Relaxed surfaces of N9Zr8In2 (R-3m)

Miller indices refer to the conventional cell with roughly a = 3.3 Å, c = 84.9 Å. A slab's termination, or an adsorbate's site, needn't be the most stable one. Unless it was free, the lattice is the bulk crystal's, which may come from another functional.

A (0001) slab (2 In, 9 N and 8 Zr atoms), relaxed in r2SCAN:
19
Lattice="3.2574 0 0 -1.6287 2.821 0 0 0 40.1292" pbc="T T F"
In 0 0 7.495
N 0 0 9.761
Zr 0 1.881 10.733
N 1.629 0.94 12.155
Zr 0 0 13.509
N 0 1.881 14.79
Zr 1.629 0.94 16.091
N 0 0 17.431
Zr 0 1.881 18.765
N 1.629 0.94 20.065
Zr 0 0 21.364
N 0 1.881 22.698
Zr 1.629 0.94 24.038
N 0 0 25.339
Zr 0 1.881 26.62
N 1.629 0.94 27.974
Zr 0 0 29.397
N 0 1.881 30.369
In 0 1.881 32.635

A (1 0 -1 10) slab (8 In, 36 N and 32 Zr atoms), relaxed in r2SCAN:
76
Lattice="3.2574 0 0 0 29.7699 0 0 0 25.5426" pbc="T T F"
Zr 0 3.705 7.611
N 1.629 5.168 7.816
N 1.629 18.584 7.896
N 0 26.785 8.209
Zr 0 6.637 8.414
In 1.629 16.483 8.448
Zr 0 19.624 8.513
Zr 1.629 28.014 8.481
N 1.629 8.197 8.651
In 1.629 13.291 8.741
N 0 29.67 8.826
N 1.629 21.366 9.044
Zr 0 9.734 9.147
Zr 1.629 1.356 9.196
N 1.629 11.076 9.475
Zr 0 22.768 9.544
N 0 2.966 9.644
N 1.629 24.288 9.866
Zr 1.629 4.509 10.091
Zr 0 25.854 10.072
N 0 6.103 10.5
N 0 19.334 10.597
N 1.629 27.473 10.589
Zr 1.629 7.642 10.956
Zr 0 29.099 11.053
N 0 9.264 11.211
Zr 1.629 20.491 11.229
N 1.629 0.851 11.438
In 0 14.215 11.366
In 0 17.232 11.435
Zr 1.629 10.921 11.61
N 0 22.215 11.574
Zr 0 2.396 11.82
Zr 1.629 23.818 12.128
N 0 12.111 12.216
N 1.629 3.977 12.319
N 0 25.378 12.343
Zr 0 5.554 12.716
Zr 1.629 26.889 12.827
N 1.629 7.065 13.2
N 0 28.466 13.224
N 1.629 20.332 13.326
Zr 0 8.625 13.415
Zr 1.629 0.278 13.723
Zr 0 21.522 13.933
N 1.629 10.229 13.969
N 0 1.822 14.105
In 1.629 15.211 14.108
In 1.629 18.228 14.177
Zr 0 11.952 14.314
N 1.629 23.179 14.331
Zr 1.629 3.344 14.49
Zr 0 24.801 14.586
N 1.629 13.109 14.945
N 0 4.97 14.954
N 1.629 26.34 15.043
Zr 1.629 6.589 15.471
Zr 0 27.934 15.452
N 0 8.155 15.677
N 1.629 29.477 15.898
Zr 1.629 9.676 15.998
N 0 21.367 16.067
Zr 0 1.318 16.346
Zr 1.629 22.71 16.395
N 0 11.077 16.498
N 1.629 2.773 16.716
In 0 19.152 16.802
N 0 24.246 16.891
Zr 1.629 12.82 17.029
Zr 0 4.43 17.062
In 0 15.96 17.095
Zr 1.629 25.806 17.128
N 1.629 5.658 17.333
N 0 13.859 17.646
N 0 27.275 17.726
Zr 1.629 28.738 17.931

A (10-17) slab (8 In, 36 N and 32 Zr atoms), relaxed in r2SCAN with the first 29 atoms held:
76
Lattice="3.2574 0 0 -1.6287 29.0026 0 0 0 25.9305" pbc="T T F"
N 1.629 15.974 11.038
Zr 0 27.924 11.15
Zr 1.629 22.568 11.433
N 1.629 5.788 11.481
In 1.629 13.778 11.55
Zr 0 17.132 11.734
N 0 0.433 11.763
N 0 24.087 12.044
Zr 0 7.389 12.074
In 1.629 10.743 12.258
N 1.629 18.733 12.327
Zr 1.629 1.953 12.375
Zr 1.629 25.6 12.657
N 1.629 8.547 12.769
Zr 0 20.262 12.936
N 0 3.436 12.995
N 0 27.082 13.278
Zr 1.629 4.899 13.619
N 1.629 21.725 13.56
N 0 16.614 13.786
Zr 1.629 28.564 13.898
N 0 6.428 14.229
Zr 0 23.208 14.18
In 0 14.418 14.298
N 1.629 1.074 14.511
Zr 1.629 17.772 14.482
Zr 1.629 8.029 14.821
N 1.629 24.728 14.792
In 0 11.383 15.005
N 0 2.413 7.748
N 0 26.046 8.023
Zr 1.629 3.604 8.192
N 0 15.337 8.343
N 1.629 20.683 8.311
Zr 1.629 27.208 8.449
Zr 0 21.86 8.747
N 0 5.186 8.767
In 0 13.212 8.793
Zr 1.629 16.361 8.986
N 0 28.796 9.096
N 1.629 23.43 9.366
Zr 0 1.273 9.473
Zr 1.629 6.59 9.465
In 0 10.131 9.565
N 0 18.082 9.65
Zr 0 24.897 9.782
N 0 7.871 9.98
Zr 1.629 19.483 10
N 1.629 2.755 10.189
N 1.629 26.419 10.469
N 0 21.036 10.756
Zr 0 4.25 10.902
Zr 0 2.601 15.096
N 0 19.373 15.062
Zr 0 26.252 15.377
N 0 9.178 15.533
N 1.629 4.122 15.734
Zr 1.629 20.938 15.672
N 1.629 27.746 16.022
N 0 22.422 16.304
Zr 0 5.686 16.42
Zr 1.629 0.325 16.642
N 1.629 17.307 16.591
N 1.629 7.018 16.911
Zr 1.629 23.981 16.927
In 1.629 15.059 16.983
Zr 0 18.612 17.082
N 0 1.745 17.274
Zr 0 8.775 17.582
N 0 25.416 17.555
Zr 1.629 3.167 17.679
In 1.629 11.932 17.77
N 1.629 20.053 17.845
Zr 1.629 26.838 17.968
N 1.629 9.788 18.226
Zr 0 21.48 18.24
